Relaxed structures: amorphous Si61Ge34Zn5 oxide

A learned potential made each cell by melting and quenching, and DFT then relaxed it at 0 K.

A cell of the glass, with its volume free (Ge11O64Si20Zn2), relaxed in r2SCAN+rVV10:
97
Lattice="11.0518 0 0 0 11.0518 0 0 0 11.0518" pbc="T T T"
O 0.061 7.87 0.017
Si 10.29 6.437 0.135
Ge 7.098 3.208 0.501
Si 2.977 8.515 0.546
Si 1.741 5.736 0.599
O 4.602 8.458 0.587
Ge 10.15 9.201 0.616
O 0.161 10.714 0.624
O 8.83 6.811 0.689
O 2.696 4.463 0.841
O 7.909 10.736 1.036
O 4.959 0.514 1.13
O 2.503 7.073 1.106
O 2.334 1.124 1.194
O 0.221 5.593 1.162
O 7.39 4.637 1.568
O 2.351 9.561 1.618
O 5.094 5.881 1.717
Si 1.445 10.873 1.664
Ge 6.604 0.536 1.824
Si 3.807 1.305 1.958
O 7.04 2.202 1.994
Ge 3.998 4.53 2.006
Ge 5.283 7.601 1.967
Si 8.482 7.476 2.116
O 6.96 8 2.125
O 9.548 8.737 2.221
O 4.233 2.817 2.314
Si 8.006 4.802 3.028
O 0.76 0.047 3.063
O 8.726 6.283 3.179
O 3.632 0.413 3.342
O 4.525 8.463 3.325
O 9.151 3.714 3.435
O 3.222 5.091 3.449
O 6.357 10.742 3.367
Ge 4.764 10.146 3.787
O 6.76 4.823 4.092
Si 0.237 0.313 4.543
O 10.985 1.885 4.696
O 9.921 10.523 4.737
Ge 9.807 3.139 4.935
Si 3.428 5.262 5.024
Si 6.436 5.724 5.393
O 2.012 5.96 5.444
O 4.829 6.06 5.385
O 7.435 7.024 5.414
O 4.368 10.071 5.5
O 1.399 10.828 5.549
O 3.59 3.794 5.705
O 10.81 4.34 5.663
O 5.727 2.158 5.766
O 8.428 2.668 5.887
O 7.652 0.212 5.967
O 10.584 6.862 6.108
Si 9.067 10.496 6.114
Si 0.596 5.603 6.199
Ge 2.995 10.849 6.203
Si 7.2 1.728 6.365
Ge 8.891 7.309 6.411
Si 4.4 2.701 6.557
O 8.851 9.008 6.634
O 6.834 4.825 6.689
O 3.348 1.433 6.779
O 10.05 0.219 7.169
O 1.188 5.179 7.666
O 2.81 10.061 7.78
O 8.419 6.583 7.904
O 6.926 1.772 7.954
O 4.692 3.262 8.044
Si 7.693 5.147 8.038
O 2.168 7.507 8.062
O 8.803 4.002 8.336
Si 2.197 5.98 8.646
Si 1.92 8.979 8.643
O 0.359 9.469 8.592
Si 10.808 10.995 8.559
Zn 2.886 0.894 8.882
O 3.742 5.532 8.916
O 1.03 0.866 8.996
Si 6.184 0.972 9.17
O 6.571 5.261 9.2
O 6.881 10.522 9.167
O 4.625 0.904 9.302
Ge 5.049 4.42 9.313
O 9.671 0.518 9.659
Si 9.675 4.01 9.737
O 0.031 3.277 9.9
O 9.954 5.606 9.875
O 1.521 5.939 10.08
O 2.519 9.047 10.144
Ge 8.151 10.784 10.329
O 9.003 9.236 10.371
O 6.981 1.549 10.498
Zn 0.034 1.606 10.628
O 8.721 3.361 10.873
O 5.382 3.688 10.905

A cell of the glass, with its volume free (Ge12O67Si21Zn), relaxed in r2SCAN+rVV10:
101
Lattice="11.5612 0 0 0 11.5612 0 0 0 11.5612" pbc="T T T"
O 4.618 8.198 0.321
O 11.391 9.919 0.39
O 3.664 5.629 0.833
O 8.866 11.25 0.792
Ge 7.132 11.422 0.821
O 1.125 5.199 0.944
O 6.66 9.765 0.863
O 2.102 8.758 1.078
Si 9.39 3.492 1.472
Si 3.661 8.672 1.529
Si 0.866 9.695 1.598
O 8.384 4.732 1.791
O 10.843 3.772 2.084
O 4.113 10.146 2.055
O 1.489 11.147 2.058
O 8.803 2.155 2.188
O 5.946 5.909 2.265
Si 4.323 6.001 2.282
O 6.625 0.388 2.398
Si 0.385 4.899 2.357
O 3.83 7.509 2.655
O 0.124 8.955 2.814
Ge 7.042 4.731 2.922
O 11.215 6.232 2.919
O 6.288 3.143 2.965
Ge 2.938 10.988 3.041
Ge 7.364 1.769 3.133
O 1.385 4.331 3.485
O 3.865 5.038 3.483
O 3.625 0.833 3.777
Ge 11.377 7.643 3.902
O 2.355 9.788 4.193
Si 2.688 4.466 4.421
O 7.549 4.973 4.579
O 9.921 8.158 4.689
O 7.696 1.419 4.798
O 3.155 3.062 5.01
O 8.918 10.596 5.014
O 4.685 9.947 5.148
Si 3.196 1.493 5.211
O 0.81 7.406 5.324
Si 3.191 9.428 5.528
O 1.724 0.904 5.568
O 2.438 5.383 5.718
Si 8.111 0.201 5.817
O 9.841 3.985 5.757
O 6.662 8.259 5.844
Ge 10.059 9.53 5.77
O 11.54 10.455 5.815
Si 8.458 4.764 5.916
O 3.274 7.866 5.893
Si 2.047 6.854 6.213
Si 5.886 9.658 6.197
O 6.784 10.969 6.336
O 4.268 1.153 6.391
Si 1.157 11.273 6.516
O 8.512 6.251 6.58
O 2.407 10.226 6.745
Zn 9.555 2.523 6.878
O 9.016 0.794 6.986
Ge 7.061 7.095 7.076
O 7.739 3.812 7.156
O 9.801 8.869 7.366
O 5.077 9.294 7.541
O 5.954 5.795 7.693
O 1.786 6.86 7.813
O 0.628 0.484 7.862
O 1.554 3.127 8.042
Ge 4.532 1.18 8.111
O 6.215 1.038 8.529
O 7.443 7.971 8.528
Ge 6.957 4.583 8.557
Si 0.671 1.875 8.683
O 10.728 2.512 8.944
O 4.018 2.669 8.872
O 3.68 11.442 8.917
Ge 10.331 8.842 9.024
Ge 4.302 9.812 8.983
Si 1.803 7.7 9.215
O 0.482 8.639 9.218
Si 2.545 3.07 9.39
O 3.08 8.672 9.358
O 8.007 5.549 9.578
O 8.491 1.611 9.721
O 6.502 3.35 9.717
O 9.76 10.341 9.718
Si 6.891 1.756 9.822
Si 8.025 7.155 9.814
O 1.645 1.819 10.011
O 9.581 7.582 9.987
O 5.639 9.759 10.088
Si 9.876 2.148 10.326
O 2.629 4.268 10.431
O 1.9 6.704 10.493
O 10.8 1.008 11.003
O 7.053 7.593 11.03
O 6.461 1.026 11.22
Si 6.012 8.794 11.327
Ge 10.191 10.96 11.286
O 9.571 3.305 11.412
Si 2.331 5.484 11.466

A cell of the glass, with its volume free (Ge11O64Si20Zn2), relaxed in r2SCAN+rVV10:
97
Lattice="11.5167 0 0 0 11.5167 0 0 0 11.5167" pbc="T T T"
O 3.183 3.409 0.149
O 10.868 8.652 0.135
O 9.033 3.919 0.239
O 5.883 5.511 0.29
Si 2.381 7.094 0.725
O 0.913 10.697 0.705
Ge 8.575 2.393 0.949
O 3.983 7.217 0.894
O 8.606 7.36 0.911
Si 5.172 6.288 1.501
O 9.815 1.537 1.832
O 7.392 2.875 2.123
O 6.237 7.301 2.147
O 1.8 7.047 2.221
Si 7.816 7.556 2.307
Si 1.188 10.731 2.289
O 4.523 5.229 2.52
O 2.765 10.993 2.589
O 8.081 9.091 2.746
O 0.396 0.446 2.949
O 0.698 9.32 2.924
Si 10.383 0.857 3.191
O 10.945 6.988 3.201
Si 0.836 7.753 3.298
O 6.539 0.769 3.431
O 8.307 6.557 3.496
Si 6.85 2.358 3.556
O 9.543 11.062 3.61
O 5.53 3.196 3.906
Si 4.626 4.53 3.967
Si 8.677 9.784 4.081
Ge 3.304 11.084 4.237
O 4.909 10.418 4.327
O 10.378 1.88 4.464
Ge 9.716 6.968 4.461
O 3.161 4.16 4.551
Si 6.214 11.308 4.698
O 7.906 2.515 4.785
O 1.384 7.539 4.825
O 9.534 8.683 4.93
O 3.294 1.126 5.029
O 5.334 5.611 4.958
O 7.436 10.307 4.982
O 2.183 10.181 5.216
Si 9.209 1.997 5.576
O 10.045 5.879 5.725
O 4.002 8.056 5.851
Ge 2.35 8.581 5.852
O 5.932 0.781 5.97
Zn 11.26 4.624 6.118
Ge 2.805 3.994 6.289
Ge 4.581 6.462 6.275
O 9.019 0.61 6.393
Ge 4.309 1.26 6.468
O 1.156 3.6 6.52
O 9.618 3.109 6.708
O 4.038 2.902 6.982
O 3.234 5.581 6.959
O 7.674 4.73 7.278
O 5.89 6.794 7.339
O 11.109 10.874 7.404
O 1.811 8.746 7.504
Si 9.522 11.211 7.633
O 3.995 0.096 7.744
O 8.389 7.211 7.673
O 8.716 9.808 7.75
Si 7.229 6.142 7.926
Si 8.697 3.683 7.958
Ge 0.376 9.485 8.143
O 10.752 8.166 8.195
Si 9.156 8.395 8.407
O 7.827 2.581 8.742
O 9.801 4.352 8.937
O 9.229 0.459 9.039
O 6.564 0.297 9.189
Ge 4.816 0.083 9.312
O 2.544 3.683 9.331
O 7.019 5.86 9.511
Si 7.861 1.178 9.57
O 0.734 10.023 9.749
O 5.148 4.015 9.823
O 4.479 6.63 9.796
O 8.851 8.343 10.005
Zn 4.347 8.4 10.039
O 4.226 1.533 10.091
Si 3.868 3.085 10.167
Si 5.583 5.538 10.215
O 4.412 10.175 10.169
Ge 10.189 4.557 10.633
O 10.362 6.263 10.812
Ge 1.808 4.218 10.872
O 0.156 3.694 10.99
O 7.951 1.398 11.177
Si 9.649 7.652 11.245
Si 0.712 9.434 11.24
O 1.827 5.881 11.351
O 1.991 8.436 11.415

A cell of the glass, with its volume free (Ge11O64Si20Zn2), relaxed in r2SCAN+rVV10:
97
Lattice="11.5746 0 0 0 11.5746 0 0 0 11.5746" pbc="T T T"
O 9.953 11.182 0.039
O 5.576 8.382 0.259
O 3.012 0.858 0.409
Si 3.528 5.17 0.573
O 7.575 4.785 0.813
Ge 6.777 9.475 0.937
O 6.506 2.441 1.061
O 3.398 6.626 1.309
O 0.708 11.417 1.296
O 8.259 8.863 1.621
Si 2.252 0.17 1.665
O 3.343 4.039 1.725
Si 7.47 3.502 1.803
O 3.115 10.415 1.991
O 8.845 2.75 2.114
O 5.81 10.278 2.16
O 6.025 6.737 2.535
Ge 4.281 6.845 2.795
O 11.191 2.47 2.854
Si 4.378 9.976 2.905
O 2.198 1.128 2.958
O 8.677 6.518 3.157
Ge 8.734 8.297 3.184
O 6.947 4.094 3.253
Si 9.694 2.208 3.365
Si 3.441 3.999 3.367
O 4.093 8.453 3.379
Ge 7.117 5.854 3.56
Ge 1.1 2.22 3.742
O 9.226 0.694 3.911
O 4.439 2.872 3.869
O 3.851 5.528 3.866
O 10.29 8.813 3.914
O 1.928 3.72 3.955
O 4.394 10.864 4.242
O 7.875 8.903 4.654
O 9.161 2.856 4.832
Zn 5.946 2.893 4.875
O 0.327 1.56 5.173
O 6.711 6.027 5.222
Si 8.722 1.348 5.356
Ge 9.461 8.798 5.517
O 7.074 1.235 5.59
Si 3.824 10.912 5.74
O 2.77 0.558 5.915
O 9.637 7.161 6.054
O 0.604 10.385 6.138
O 3.196 9.471 6.195
Ge 1.077 0.496 6.307
O 6.148 3.785 6.539
Si 6.766 5.257 6.646
O 9.413 0.749 6.695
O 5.034 11.345 6.68
O 9.782 9.734 6.948
Si 6.428 0.453 6.995
O 0.946 7.632 6.97
Ge 1.643 9.227 6.97
O 8.302 5.215 7.216
O 7.42 10.777 7.261
Si 9.215 6.534 7.478
Si 8.983 10.992 7.575
O 5.89 6.133 7.699
O 0.717 1.091 7.875
O 6.392 1.486 8.179
O 10.593 6.165 8.218
Zn 5.386 3.036 8.279
O 1.57 5.408 8.255
Si 0.565 6.65 8.251
O 8.256 7.617 8.284
O 1.825 9.729 8.643
O 3.957 4.01 8.791
Ge 6.651 7.184 8.861
O 5.505 8.482 9.072
O 9.192 11.118 9.162
Si 1.358 1.427 9.317
O 2.904 0.894 9.395
Ge 2.406 4.346 9.368
O 1.307 3.005 9.594
O 0.713 7.516 9.609
Si 1.527 8.846 9.988
O 6.731 3.569 10.239
O 7.027 6.269 10.3
O 0.412 0.702 10.398
Ge 4.597 8.96 10.493
Si 3.882 0.583 10.646
O 5.159 1.558 10.63
O 2.964 8.387 10.607
O 4.505 10.681 10.557
Si 8.635 11.359 10.678
O 7.933 1.246 10.772
Si 6.601 2.119 11.026
O 2.453 5.089 10.964
O 0.588 9.706 10.969
Si 6.564 4.971 11.106
O 7.455 10.332 11.137
Si 11.57 11.138 11.447
O 5.039 5.058 11.571

A cell of the glass, with its volume free (Ge12O67Si21Zn), relaxed in r2SCAN+rVV10:
101
Lattice="11.4301 0 0 0 11.4301 0 0 0 11.4301" pbc="T T T"
O 3.586 6.742 0.12
Si 3.471 8.357 0.165
Si 7.434 10.739 0.498
O 8.84 0.112 0.618
O 9.887 3.611 0.632
O 4.087 0.894 0.686
O 7.752 9.178 0.807
O 0.882 4.806 0.931
O 11.417 0.618 0.961
O 9.531 7.333 0.963
Si 5.568 1.334 1.202
O 6.396 11.413 1.53
Si 10.018 0.274 1.719
O 3.391 8.724 1.724
Ge 10.904 4.335 1.897
O 5.526 2.318 2.466
O 10.271 10.402 2.645
Ge 9.225 7.01 2.684
O 9.61 1.447 2.75
O 0.129 3.137 2.947
O 10.024 5.47 2.866
O 7.535 7.007 3.207
Si 3.801 8.214 3.198
O 3.791 6.577 3.532
O 5.256 8.834 3.497
O 7.904 9.77 3.477
Si 10.623 2.139 3.827
O 9.995 8.13 3.8
Si 9.483 9.689 3.869
Ge 6.866 8.455 4.022
Si 5.472 2.135 4.063
O 2.52 8.525 4.234
O 4.831 0.683 4.375
O 0.016 0.978 4.589
O 6.964 2.216 4.706
O 4.519 3.296 4.706
O 1.318 5.483 4.656
Ge 2.483 6.807 4.735
O 9.673 3.042 4.781
O 9.648 10.282 5.378
O 2.363 0.598 5.742
Ge 8.309 2.566 5.719
O 0.937 2.971 5.651
O 7.029 8.575 5.747
Ge 4.081 0.43 5.948
Si 0.944 1.352 5.907
Ge 1.46 4.532 6.161
Si 4.368 3.391 6.33
O 4.525 10.282 6.438
O 2.512 6.653 6.496
O 4.941 7.888 6.513
Ge 8.628 10.865 6.686
O 8.851 1.224 6.752
O 8.118 3.9 6.807
O 3.007 4.079 6.834
O 5.524 4.401 6.835
Si 5.875 9.336 6.777
O 6.925 10.746 6.801
O 4.569 1.867 6.895
O 0.293 1.016 7.319
O 0.35 5.029 7.441
Ge 3.712 7.395 7.567
Si 6.859 4.366 7.711
Zn 10.294 1.712 8.212
O 9.396 10.391 8.199
O 7.221 5.848 8.27
O 2.816 8.645 8.395
O 5.912 9.121 8.453
O 9.818 6.454 8.554
Si 11.315 5.886 8.696
O 4.227 6.208 8.743
O 6.665 3.26 8.885
O 0.386 9.515 8.903
O 0.923 6.982 9.233
Si 8.369 6.277 9.304
Si 1.537 8.505 9.358
Si 10.46 10.23 9.385
O 4.422 11.117 9.389
O 9.489 2.75 9.481
O 3.988 2.375 9.751
Si 5.501 9.954 9.757
O 10.855 0.32 9.893
O 11.161 4.763 10.006
O 2.366 4.623 10.142
O 8.03 7.597 10.147
Ge 5.551 3.072 10.188
Ge 3.83 5.588 10.302
Ge 3.603 0.802 10.428
O 8.551 5.083 10.388
O 6.797 10.702 10.43
O 1.949 0.294 10.513
Si 9.636 3.914 10.499
O 9.894 9.341 10.626
O 0.782 2.563 10.782
Si 0.54 0.953 10.92
Si 1.067 4.143 10.901
O 5.172 4.64 10.856
O 2.064 8.763 10.871
O 4.77 9.017 10.884
Si 8.819 8.356 11.348
O 6.332 2.113 11.411

A cell of the glass, with its volume free (Ge11O64Si20Zn2), relaxed in r2SCAN+rVV10:
97
Lattice="11.5638 0 0 0 11.5638 0 0 0 11.5638" pbc="T T T"
O 10.899 2.937 0.036
O 6.437 0.128 0.239
Si 5.453 10.412 0.289
O 8.123 2.178 0.482
O 4.651 4.197 0.818
O 3.048 6.622 1.03
O 9.052 9.684 1.105
O 0.818 5.334 1.193
Si 7.049 1.231 1.26
Ge 11.08 4.179 1.279
O 9.545 5.036 1.37
O 6.475 7.45 1.402
O 5.335 9.803 1.79
O 5.872 2.133 1.885
Si 5.556 3.712 2.048
O 6.96 4.495 1.973
Si 1.842 6.253 2.067
O 7.788 0.421 2.45
Si 6.142 8.588 2.518
Si 8.438 4.78 2.555
O 1.11 7.627 2.591
Ge 8.515 10.419 2.581
O 11.49 3.343 2.764
O 7.44 9.228 3.246
O 8.948 3.405 3.348
O 4.705 3.961 3.401
O 2.512 5.504 3.355
O 8.354 5.937 3.648
O 9.854 10.689 3.613
O 5.282 7.934 3.699
Si 10.437 3.243 3.987
Si 3.66 4.821 4.284
Ge 0.969 8.174 4.251
O 10.665 1.853 4.737
O 2.611 8.562 4.678
O 0.151 9.569 4.919
O 0.107 6.855 4.972
O 10.676 4.424 5.074
Zn 7.619 5.09 5.142
O 4.543 5.913 5.107
Si 10.202 10.143 5.084
Si 5.32 7.309 5.18
O 2.915 3.925 5.396
O 9.14 8.994 5.492
O 6.749 3.636 5.744
O 6.849 7.054 5.716
Si 10.813 5.826 5.824
O 3.702 10.7 5.94
Si 3.286 9.145 6.031
O 9.271 6.282 6.23
O 10.103 11.345 6.161
Si 10.454 1.394 6.27
O 4.657 8.305 6.255
Ge 8.333 7.765 6.362
O 5.749 1.26 6.598
O 2.947 1.627 6.669
Si 3.146 3.231 6.847
Ge 4.22 0.479 6.936
O 9.244 2.29 6.883
Si 6.101 2.853 6.96
O 0.172 1.503 7.225
O 2.266 8.794 7.249
O 11.522 5.672 7.269
O 4.657 3.501 7.397
O 2.061 3.74 7.922
O 7.988 8.257 7.976
Zn 0.233 11.484 8.052
O 7.116 2.909 8.248
Si 8.734 2.918 8.291
O 2.79 6.39 8.359
O 9.265 4.44 8.576
Si 2.563 7.954 8.623
O 11.168 9.875 8.578
O 4.262 11.539 8.617
Ge 10.6 5.546 8.758
Ge 1.981 4.998 9.096
O 10.04 7.125 9.229
O 3.783 8.781 9.324
Si 8.691 8.008 9.429
O 9.313 1.958 9.454
O 1.291 8.066 9.628
Ge 3.459 10.471 9.719
O 1.705 10.698 9.732
O 0.36 5.087 9.795
Si 0.538 9.486 9.817
O 8.95 9.447 10.118
O 7.723 7.104 10.366
O 2.927 4.574 10.481
O 5.058 6.483 10.659
O 6.043 9.262 10.868
Ge 9.588 1.853 11.155
Ge 6.295 7.564 11.224
O 11.316 9.502 11.231
O 10.001 0.168 11.313
Si 9.812 10.125 11.316
O 3.984 10.839 11.327
Ge 3.917 5.509 11.545
